Relaxed structures: Fddd BaAu2P4(001) on Pa-3 MgSe2(110)

2 cells of BaAu2P4(001) on 1 of MgSe2(110), with [100] along [001]; the film is strained by +2.4% and −1.2% in the plane and −0.3% along its normal. The learned potential PET-MAD placed the film on the substrate, for up to three pairs of terminations. DFT then relaxed up to 6 Å on each side of the interface, with the rest of the substrate held and the rest of the film rigid, and the same atoms of each slab alone.

The interface (20 Au, 10 Ba, 16 Mg, 40 P and 32 Se atoms), relaxed in r2SCAN+rVV10:
118
Lattice="6.4411 0 0 0 9.1091 0 0 0 60.48" pbc="T T F"
Se 5.458 2.262 7.741
Se 5.722 5.902 8.679
Se 0.795 7.771 8.744
Mg 3.246 2.304 9.085
Mg 3.304 6.923 9.162
Se 0.571 2.331 9.565
Se 3.967 0.098 10.152
Mg 6.397 4.597 10.949
Mg 0.112 9.101 10.995
Se 2.466 5.49 11.118
Se 3.917 3.616 11.192
Se 2.553 9.108 12.091
Se 5.768 6.844 12.356
Se 5.755 1.307 13.349
Mg 3.22 2.277 13.349
Se 0.686 3.248 13.349
Mg 3.22 6.832 13.349
Se 0.686 6.832 14.32
Se 3.907 4.554 14.656
Mg 0 0 15.626
Se 2.534 0.97 15.626
Mg 0 4.554 15.626
Se 3.907 8.139 15.626
Se 2.534 4.554 16.597
Se 5.755 2.277 16.933
Mg 3.22 2.277 17.904
Se 5.755 5.862 17.904
Mg 3.22 6.832 17.904
Se 0.686 7.802 17.904
Se 0.686 2.277 18.874
Se 3.907 0 19.211
Se 2.503 5.481 20.123
Mg 0.047 0.027 20.168
Se 3.884 3.553 20.158
Mg 6.383 4.554 20.156
Se 2.611 9.091 21.22
Se 5.797 6.912 21.425
Mg 3.282 6.638 22.341
Se 5.694 1.351 22.444
Se 0.698 3.24 22.358
Mg 3.253 2.486 22.604
Se 0.745 6.86 23.366
Se 3.862 4.658 23.893
Mg 6.3 4.625 24.398
Mg 0.074 9.106 24.55
Se 2.38 1.041 24.741
Se 4.639 7.822 25.929
Se 1.755 4.764 26.071
P 2.791 1.705 26.892
Au 4.638 3.176 26.904
P 6.383 4.657 27.506
Au 1.384 7.755 27.585
P 3.454 8.876 27.65
P 5.715 6.687 27.803
Ba 6.105 1.051 29.152
Ba 2.892 5.312 29.16
P 3.263 1.936 30.906
P 5.701 4.434 30.922
P 0.044 6.495 30.921
P 2.482 8.988 30.909
Au 1.264 3.186 31.08
Au 4.487 7.745 31.054
Au 6.096 0.907 32.798
Au 2.875 5.462 32.798
P 4.112 2.163 32.957
P 4.867 4.217 32.959
P 0.892 6.717 32.957
P 1.646 8.771 32.959
Ba 1.271 3.185 34.669
Ba 4.491 7.74 34.669
P 4.858 2.152 36.373
P 4.132 4.225 36.378
P 1.637 6.707 36.373
P 0.911 8.78 36.378
Au 2.885 0.911 36.545
Au 6.105 5.466 36.545
Au 1.273 3.188 38.233
Au 4.494 7.743 38.233
P 5.739 1.945 38.399
P 3.249 4.43 38.402
P 2.519 6.5 38.399
P 0.029 8.985 38.402
Ba 2.88 0.91 40.114
Ba 6.101 5.465 40.114
P 0.038 1.941 41.818
P 2.505 4.441 41.822
P 3.258 6.496 41.818
P 5.725 8.995 41.822
Au 4.487 3.185 41.982
Au 1.266 7.74 41.982
Au 2.875 0.907 43.693
Au 6.096 5.462 43.693
P 0.892 2.163 43.852
P 1.646 4.217 43.854
P 4.112 6.717 43.852
P 4.867 8.771 43.854
Ba 4.491 3.185 45.564
Ba 1.271 7.74 45.564
P 1.637 2.152 47.269
P 0.911 4.225 47.274
P 4.858 6.707 47.269
P 4.132 8.78 47.274
Au 6.105 0.911 47.441
Au 2.885 5.466 47.441
Au 4.495 3.184 49.159
Au 1.274 7.739 49.159
P 2.501 1.943 49.29
P 0.037 4.437 49.299
P 5.722 6.497 49.29
P 3.258 8.992 49.299
Ba 6.11 0.911 51.043
Ba 2.889 5.466 51.043
P 5.818 4.507 52.588
P 2.598 9.062 52.588
P 3.233 1.905 52.677
P 0.012 6.459 52.677
Au 1.291 3.191 52.812
Au 4.511 7.745 52.812

The strained slab of Fddd BaAu2P4(001) alone (20 Au, 10 Ba and 40 P atoms), relaxed in r2SCAN+rVV10:
70
Lattice="6.4411 0 0 0 9.1091 0 0 0 40.32" pbc="T T F"
P 2.228 1.733 7.305
P 5.448 6.288 7.305
Au 4.124 3.08 7.64
Au 0.903 7.635 7.64
P 6 4.473 8.141
P 2.779 9.028 8.142
Ba 6.036 1.034 9.232
Ba 2.816 5.588 9.233
P 3.333 1.966 10.987
P 5.796 4.453 10.992
P 0.112 6.52 10.988
P 2.576 9.008 10.992
Au 1.338 3.196 11.15
Au 4.559 7.75 11.15
Au 6.125 0.916 12.874
Au 2.905 5.47 12.874
P 4.142 2.171 13.033
P 4.897 4.225 13.035
P 0.921 6.726 13.033
P 1.676 8.78 13.035
Ba 1.3 3.194 14.745
Ba 4.521 7.748 14.745
P 4.887 2.161 16.45
P 1.667 6.716 16.45
P 4.161 4.234 16.455
P 0.941 8.788 16.455
Au 2.914 0.92 16.622
Au 6.135 5.474 16.622
Au 1.303 3.197 18.31
Au 4.524 7.751 18.31
P 5.769 1.954 18.476
P 3.279 4.439 18.479
P 2.549 6.508 18.476
P 0.059 8.993 18.479
Ba 2.91 0.919 20.19
Ba 6.131 5.473 20.19
P 0.067 1.95 21.894
P 2.534 4.449 21.898
P 3.288 6.505 21.894
P 5.755 9.004 21.898
Au 4.517 3.194 22.059
Au 1.296 7.748 22.059
Au 2.905 0.916 23.77
Au 6.125 5.47 23.77
P 0.921 2.171 23.929
P 1.676 4.225 23.931
P 4.142 6.726 23.929
P 4.897 8.78 23.931
Ba 4.521 3.194 25.64
Ba 1.3 7.748 25.64
P 1.667 2.161 27.345
P 4.887 6.716 27.345
P 0.941 4.234 27.35
P 4.161 8.788 27.35
Au 6.135 0.92 27.517
Au 2.914 5.474 27.517
Au 4.524 3.193 29.235
Au 1.304 7.747 29.235
P 2.531 1.951 29.366
P 0.067 4.446 29.375
P 5.751 6.506 29.366
P 3.288 9 29.375
Ba 6.139 0.92 31.12
Ba 2.919 5.474 31.12
P 5.848 4.516 32.664
P 2.628 9.07 32.664
P 3.263 1.913 32.753
P 0.042 6.468 32.753
Au 1.32 3.2 32.888
Au 4.541 7.754 32.888
